Relaxed structures from a DFT study of interstitial H in amorphous In-Ga oxide (In:Ga = 1:5)

They can include metastable forms and reference structures, such as a clean host or a free molecule. Learned potentials proposed many of the starting structures, and made any amorphous part.

A periodic cell (Ga60HIn12O108, charge -1), relaxed in HSE06:
181
Lattice="12.9709 0 0 0 12.9709 0 0 0 12.9709" pbc="T T T"
O 8.396 0.274 0.027
O 5.839 1.756 0.043
O 7.617 8.264 0.134
O 5.838 10.983 0.064
Ga 6.531 12.832 0.149
O 9.234 10.693 0.227
Ga 3.985 1.242 0.347
O 12.858 6.232 0.336
O 2.493 7.5 0.345
Ga 11.905 7.788 0.326
O 12.777 9.409 0.333
Ga 0.222 3.065 0.354
O 6.282 5.241 0.375
Ga 9.087 1.945 0.59
Ga 4.721 6.261 0.59
O 0.055 11.884 0.577
O 10.206 5.441 0.664
O 2.904 12.827 0.698
Ga 1.172 0.342 0.769
O 1.653 4.198 0.799
O 8.004 3.325 1.122
In 5.92 3.405 1.466
O 11.928 3.67 1.553
Ga 5.015 10.988 1.701
O 0.412 1.643 1.815
O 5.502 12.787 1.815
O 3.871 2.332 1.877
Ga 11.88 5.518 1.888
Ga 0.021 10.518 1.935
Ga 9.585 10.71 2.015
O 5.095 7.402 2.141
O 11.307 7.493 2.092
O 9.937 1.705 2.215
Ga 2.811 3.826 2.208
O 4.345 4.941 2.161
In 8.909 4.859 2.175
In 2.777 8.256 2.242
In 7.047 8.303 2.202
O 3.501 10.215 2.446
Ga 11.762 2.124 2.628
O 11.292 10.763 2.683
O 8.293 6.739 2.781
O 0.908 9.067 2.793
O 8.946 9.215 2.829
O 6.306 10.191 2.786
O 8.707 12.046 2.992
O 0.349 6.053 3.067
O 1.001 11.746 3.062
O 6.24 2.45 3.279
In 4.883 0.943 3.49
O 10.624 5.284 3.455
Ga 9.865 7.654 3.503
O 11.501 0.47 3.589
Ga 12.788 7.775 3.586
Ga 9.663 0.511 3.741
Ga 4.777 6.32 3.652
O 3.016 6.872 3.751
Ga 2.564 11.101 3.797
O 2.121 3.972 3.943
Ga 7.272 11.259 3.918
O 7.845 4.526 4.032
Ga 0.141 12.929 4.197
O 12.108 2.918 4.304
O 3.556 12.537 4.311
O 11.323 8.463 4.446
Ga 1.593 5.794 4.52
O 1.331 1.262 4.557
O 6.277 7.464 4.609
Ga 7.285 2.945 4.659
O 6.317 12.662 4.671
O 8.698 1.677 4.832
In 11.002 10.464 4.759
Ga 11.318 4.444 4.903
Ga 7.608 6.162 4.877
O 3.941 2.101 5.067
Ga 0.852 2.974 5.091
O 5.056 5.161 5.055
O 9.189 7.095 5.239
O 0.778 7.347 5.195
O 7.793 10.272 5.37
Ga 3.842 3.844 5.531
O 2.19 10.38 5.455
O 12.445 11.791 5.528
O 9.784 12.311 5.57
Ga 2.863 0.699 5.678
O 0.031 4.832 5.674
O 2.607 5.223 6.125
In 6.622 8.811 6.317
Ga 5.719 12.143 6.343
Ga 8.049 0.989 6.425
O 6.714 2.337 6.353
O 5.18 10.376 6.448
O 10.374 4.277 6.534
Ga 1.379 8.231 6.636
O 10.272 9.876 6.6
O 7.785 5.558 6.663
O 3.215 8.215 6.749
O 1.638 12.848 6.744
O 1.564 2.681 6.836
Ga 3.456 10.041 6.813
Ga 9.57 6.123 6.873
O 0.015 9.447 6.883
Ga 8.744 10.982 6.905
Ga 0.853 11.166 6.856
Ga 11.133 12.671 6.863
O 4.282 0.067 7.013
O 11.675 1.487 7.029
In 4.199 6.362 6.979
O 11.318 6.826 7.028
O 7.36 12.447 7.202
Ga 12.808 5.782 7.268
Ga 11.385 8.636 7.343
O 4.399 3.843 7.384
Ga 10.497 2.763 7.624
O 5.861 7.384 7.623
O 9.042 1.567 7.859
Ga 5.877 2.924 7.935
In 0.601 1.119 8.035
O 0.916 7.079 8.031
O 7.749 9.776 7.958
O 12.525 12.053 8.048
O 2.212 10.488 8.082
In 2.292 4.122 8.176
O 9.896 11.974 8.236
O 0.074 4.566 8.62
In 7.19 6.141 8.624
O 9.184 6.741 8.659
Ga 3.956 0.245 8.835
O 7.154 3.99 8.802
O 3.262 5.877 8.788
O 5.243 1.606 9.129
O 11.184 8.868 9.175
O 2.32 0.91 9.292
Ga 8.918 0.286 9.368
O 10.324 3.157 9.441
In 11.561 10.946 9.458
Ga 2.059 7.022 9.583
Ga 7.72 10.074 9.73
O 3.982 11.606 9.719
O 12.894 1.801 9.87
Ga 8.495 3.25 9.857
Ga 2.332 10.5 10.004
Ga 10.188 7.526 10.105
O 2.314 3.596 10.186
O 7.775 1.614 10.286
O 1.913 8.687 10.289
Ga 12.667 5.067 10.363
O 8.324 11.709 10.39
O 0.609 11.099 10.524
O 10.317 0.471 10.637
O 10.991 5.845 10.64
O 6.642 6.532 10.638
O 8.663 8.736 10.623
O 6.134 9.68 10.597
Ga 1.707 1.881 10.737
H 3.684 7.15 10.677
Ga 11.314 2.097 10.779
Ga 5.963 1.693 10.894
O 1.139 6.057 10.93
O 5.605 3.636 11.034
O 8.531 4.475 11.244
Ga 3.768 3.846 11.302
Ga 4.984 11.081 11.28
O 11.02 11.026 11.425
O 5.713 12.867 11.403
Ga 6.801 4.97 11.617
Ga 6.47 8.131 11.614
O 12.269 3.791 11.665
Ga 3.299 8.322 11.722
O 3.389 10.176 11.696
O 3.456 2.051 11.761
Ga 9.5 12.111 11.838
Ga 10.341 4.598 12.035
O 10.614 8.048 12.044
Ga 12.744 10.804 12.097
O 0.805 1.572 12.325
O 10.2 2.634 12.262
O 3.547 5.28 12.405
Ga 9.133 9.015 12.417
O 4.967 7.87 12.596
Ga 1.666 5.877 12.754

A periodic cell (Ga60HIn12O108, charge -1), relaxed in r2SCAN:
181
Lattice="12.9709 0 0 0 12.9709 0 0 0 12.9709" pbc="T T T"
O 8.392 0.267 0.045
O 5.83 1.772 0.038
O 7.559 8.255 0.104
O 5.829 10.936 0.087
O 9.225 10.685 0.227
Ga 6.53 12.826 0.185
Ga 3.973 1.266 0.348
Ga 0.207 3.058 0.332
O 6.25 5.281 0.338
O 12.832 6.221 0.344
Ga 11.845 7.763 0.345
O 2.447 7.547 0.415
O 12.783 9.354 0.364
Ga 9.069 1.951 0.594
Ga 4.66 6.237 0.564
O 0.098 11.835 0.575
O 1.655 4.187 0.73
O 10.207 5.457 0.677
O 2.912 12.828 0.681
Ga 1.175 0.33 0.775
O 7.99 3.361 1.049
In 5.906 3.441 1.463
O 11.929 3.661 1.553
Ga 4.987 10.991 1.732
O 0.44 1.642 1.833
O 5.487 12.786 1.815
O 3.85 2.324 1.902
Ga 11.908 5.502 1.919
O 4.251 4.956 2.023
Ga 0.061 10.486 1.963
Ga 9.605 10.692 2.022
O 5.079 7.399 2.128
O 11.296 7.477 2.123
O 9.918 1.749 2.23
Ga 2.755 3.811 2.199
In 8.935 4.826 2.192
In 7.041 8.312 2.174
In 2.781 8.234 2.365
O 3.486 10.21 2.501
Ga 11.766 2.112 2.629
O 11.316 10.723 2.686
O 8.207 6.703 2.839
O 8.957 9.163 2.771
O 6.308 10.195 2.788
O 0.901 9.035 2.864
O 0.407 6.041 3.046
O 8.727 12.037 2.982
O 1.036 11.707 3.101
O 6.315 2.398 3.208
O 11.502 0.427 3.534
In 4.852 0.979 3.484
O 10.667 5.317 3.486
Ga 9.845 7.625 3.547
Ga 12.76 7.723 3.599
Ga 9.659 0.52 3.744
Ga 4.806 6.284 3.679
O 3.051 6.809 3.805
O 2.063 3.957 3.918
Ga 2.584 11.057 3.93
Ga 7.264 11.29 3.911
O 8.021 4.462 4.063
Ga 0.139 12.909 4.188
O 12.099 2.886 4.316
O 3.565 12.531 4.37
O 11.31 8.431 4.491
O 1.33 1.227 4.589
Ga 7.257 2.954 4.65
Ga 1.636 5.748 4.566
O 6.365 12.748 4.626
O 5.303 4.844 4.694
O 8.717 1.686 4.84
Ga 7.59 6.12 4.843
O 6.194 7.424 4.758
In 11.032 10.455 4.774
Ga 11.321 4.416 4.928
O 3.925 2.124 5.051
Ga 0.866 2.951 5.091
O 0.714 7.26 5.233
O 9.148 7.095 5.266
O 7.814 10.267 5.331
O 2.16 10.255 5.547
Ga 4.015 3.873 5.573
O 12.461 11.805 5.555
O 9.787 12.308 5.581
Ga 2.867 0.73 5.724
O 0.071 4.79 5.691
O 5.057 10.487 6.014
O 2.785 5.229 6.141
O 6.688 2.291 6.332
In 6.497 8.931 6.308
Ga 5.66 12.204 6.252
Ga 8.041 0.956 6.397
O 10.375 4.245 6.547
O 3.243 8.08 6.52
Ga 1.428 8.341 6.484
O 7.766 5.441 6.593
O 10.26 9.88 6.609
O 1.572 2.623 6.843
O 12.939 9.444 6.846
O 1.706 12.79 6.814
Ga 9.516 6.071 6.887
Ga 8.729 10.988 6.874
Ga 0.905 11.121 6.874
Ga 11.148 12.636 6.885
O 4.312 0.165 7.044
O 11.678 1.453 7.045
Ga 3.651 9.832 7.019
O 11.274 6.782 7.058
Ga 12.849 5.856 7.218
O 7.319 12.414 7.169
In 4.372 6.511 7.346
Ga 11.358 8.599 7.302
O 4.411 3.727 7.431
Ga 10.482 2.725 7.62
O 9.017 1.536 7.863
O 7.736 9.768 7.943
Ga 5.896 2.825 7.955
O 0.936 7.199 7.979
In 0.609 1.078 8.053
In 2.328 4.11 8.121
O 5.039 8.885 8.068
O 2.227 10.307 8.119
O 12.55 12.007 8.088
O 9.886 11.949 8.253
In 6.942 6.046 8.449
O 0.12 4.656 8.597
O 9.011 6.68 8.636
O 7.161 3.917 8.792
Ga 3.96 0.226 8.864
H 5.374 9.242 8.913
O 3.238 5.839 8.975
O 5.253 1.556 9.197
O 11.113 8.785 9.152
Ga 8.92 0.285 9.379
O 2.307 0.811 9.377
O 10.331 3.138 9.442
In 11.537 10.848 9.436
Ga 1.93 6.972 9.525
Ga 7.729 10.096 9.717
O 4.026 11.536 9.694
O 12.888 1.815 9.861
Ga 8.504 3.248 9.862
Ga 10.066 7.453 10.044
Ga 2.414 10.429 10
O 2.251 3.593 10.158
O 7.79 1.608 10.336
Ga 12.617 5.076 10.332
O 2.599 8.482 10.284
O 8.314 11.706 10.413
O 0.622 10.731 10.502
O 10.924 5.823 10.612
O 6.618 6.525 10.578
O 8.596 8.717 10.629
O 6.089 9.688 10.551
O 10.32 0.461 10.654
Ga 1.687 1.883 10.753
Ga 11.316 2.09 10.789
Ga 5.978 1.713 10.942
O 1.008 6.193 10.936
O 5.565 3.657 11.027
Ga 3.72 3.896 11.248
O 8.518 4.467 11.257
Ga 4.98 11.117 11.324
O 11.041 11.016 11.424
O 5.702 12.865 11.44
Ga 6.487 8.107 11.537
Ga 6.784 4.985 11.582
O 12.268 3.81 11.652
O 3.4 2.119 11.801
O 3.306 10.345 11.831
Ga 9.514 12.108 11.854
Ga 10.313 4.595 12.049
O 10.573 8.026 12.043
Ga 3.272 8.523 12.005
Ga 12.747 10.735 12.11
O 3.466 5.422 12.242
O 0.738 1.532 12.318
O 10.213 2.63 12.278
O 4.894 7.797 12.418
Ga 9.108 9.003 12.425
Ga 1.618 5.897 12.741

A periodic cell (Ga60HIn12O108, charge -1), relaxed in HSE06:
181
Lattice="12.9709 0 0 0 12.9709 0 0 0 12.9709" pbc="T T T"
O 8.381 0.274 0.043
O 5.818 1.78 0.04
O 7.555 8.275 0.087
O 5.819 10.954 0.086
O 9.246 10.691 0.222
Ga 6.518 12.839 0.186
Ga 3.962 1.282 0.345
Ga 0.208 3.058 0.336
O 6.246 5.252 0.322
O 12.833 6.229 0.359
O 2.454 7.549 0.419
Ga 11.827 7.756 0.355
O 12.741 9.358 0.374
Ga 9.076 1.951 0.602
Ga 4.67 6.219 0.568
O 0.119 11.821 0.574
O 1.65 4.19 0.74
O 10.204 5.44 0.682
O 2.907 12.843 0.664
Ga 1.171 0.333 0.755
O 8.002 3.348 1.101
In 5.914 3.432 1.465
O 11.935 3.653 1.556
Ga 4.994 10.992 1.737
O 0.431 1.628 1.821
O 5.483 12.786 1.819
O 3.842 2.321 1.905
Ga 11.905 5.491 1.926
O 4.261 4.944 2.012
Ga 0.051 10.487 1.968
Ga 9.609 10.697 2.02
O 5.11 7.381 2.13
O 11.283 7.458 2.131
In 7.052 8.311 2.148
O 9.945 1.705 2.215
Ga 2.764 3.817 2.199
In 8.933 4.843 2.203
In 2.772 8.24 2.359
O 3.499 10.201 2.514
Ga 11.776 2.108 2.636
O 8.959 9.16 2.74
O 11.312 10.741 2.697
O 8.204 6.713 2.84
O 0.895 9.026 2.84
O 6.321 10.188 2.773
O 8.73 12.028 2.989
O 0.392 6.038 3.06
O 1.03 11.688 3.123
O 6.287 2.406 3.217
In 4.841 0.979 3.482
O 10.664 5.279 3.479
Ga 9.843 7.643 3.539
O 11.511 0.442 3.573
Ga 12.761 7.723 3.597
Ga 9.668 0.509 3.741
Ga 4.812 6.299 3.688
O 3.054 6.813 3.78
O 2.066 3.966 3.916
Ga 2.587 11.053 3.935
Ga 7.263 11.286 3.906
O 7.997 4.469 4.057
Ga 0.147 12.905 4.202
O 12.122 2.894 4.317
O 3.557 12.535 4.362
O 11.314 8.453 4.469
O 1.332 1.224 4.601
Ga 7.259 2.948 4.639
Ga 1.639 5.756 4.567
O 6.344 12.732 4.611
O 5.285 4.853 4.689
O 8.704 1.666 4.827
O 6.198 7.42 4.803
In 11.053 10.464 4.783
Ga 11.335 4.415 4.93
Ga 7.6 6.125 4.851
O 3.918 2.123 5.056
Ga 0.881 2.954 5.089
O 9.172 7.077 5.249
O 0.734 7.281 5.216
O 7.81 10.267 5.327
Ga 4.013 3.875 5.57
O 2.171 10.258 5.556
O 12.471 11.801 5.568
O 9.804 12.294 5.585
Ga 2.87 0.719 5.722
O 0.071 4.811 5.695
O 5.055 10.488 6.018
O 2.786 5.23 6.139
Ga 5.662 12.203 6.244
O 6.698 2.301 6.332
In 6.495 8.951 6.307
Ga 8.041 0.966 6.399
O 10.393 4.245 6.549
O 3.239 8.076 6.544
Ga 1.426 8.332 6.496
O 7.787 5.455 6.597
O 10.268 9.875 6.602
O 1.702 12.799 6.82
O 1.547 2.641 6.853
Ga 9.527 6.08 6.887
O 12.952 9.444 6.862
Ga 8.74 10.989 6.862
Ga 0.917 11.122 6.886
Ga 11.154 12.629 6.894
O 4.311 0.148 7.043
Ga 3.65 9.829 7.016
O 11.677 1.444 7.062
O 11.278 6.795 7.063
O 7.325 12.416 7.142
Ga 12.837 5.849 7.231
Ga 11.367 8.609 7.313
O 4.403 3.72 7.425
In 4.372 6.51 7.359
Ga 10.487 2.724 7.621
O 9.025 1.532 7.857
O 7.737 9.782 7.935
Ga 5.891 2.83 7.951
O 0.926 7.193 7.981
In 0.609 1.083 8.054
In 2.329 4.112 8.115
O 5.055 8.895 8.056
O 2.241 10.313 8.126
O 12.555 12 8.097
O 9.895 11.947 8.254
In 6.947 6.042 8.44
O 0.117 4.668 8.614
O 9.012 6.689 8.633
O 7.157 3.918 8.787
Ga 3.951 0.226 8.861
H 5.384 9.244 8.901
O 3.219 5.841 8.963
O 5.248 1.554 9.185
O 11.116 8.795 9.157
Ga 8.93 0.285 9.374
O 2.304 0.824 9.372
O 10.321 3.134 9.438
In 11.551 10.847 9.442
Ga 1.914 6.964 9.529
Ga 7.732 10.099 9.709
O 4.012 11.549 9.71
O 12.882 1.809 9.861
Ga 8.497 3.243 9.858
Ga 10.062 7.459 10.042
Ga 2.415 10.418 10.009
O 2.263 3.589 10.141
O 7.78 1.606 10.314
Ga 12.604 5.08 10.344
O 2.588 8.468 10.29
O 8.317 11.708 10.403
O 6.095 9.69 10.548
O 0.624 10.713 10.517
O 10.912 5.826 10.621
O 6.633 6.525 10.574
O 8.607 8.732 10.621
O 10.306 0.476 10.661
Ga 1.682 1.893 10.746
Ga 11.31 2.097 10.787
Ga 5.976 1.71 10.927
O 1.003 6.185 10.944
O 5.556 3.651 11.014
Ga 3.715 3.898 11.246
O 8.505 4.449 11.26
Ga 4.979 11.121 11.324
O 11.049 11.045 11.414
O 5.694 12.875 11.445
Ga 6.482 8.105 11.527
Ga 6.774 4.979 11.565
O 12.259 3.807 11.652
O 3.384 2.134 11.806
O 3.32 10.322 11.821
Ga 9.505 12.118 11.848
Ga 3.28 8.504 11.999
Ga 10.298 4.591 12.052
O 10.56 8.024 12.052
Ga 12.738 10.728 12.116
O 3.46 5.416 12.249
O 0.736 1.543 12.312
O 10.206 2.634 12.278
O 4.896 7.774 12.412
Ga 9.106 9.016 12.415
Ga 1.615 5.899 12.751
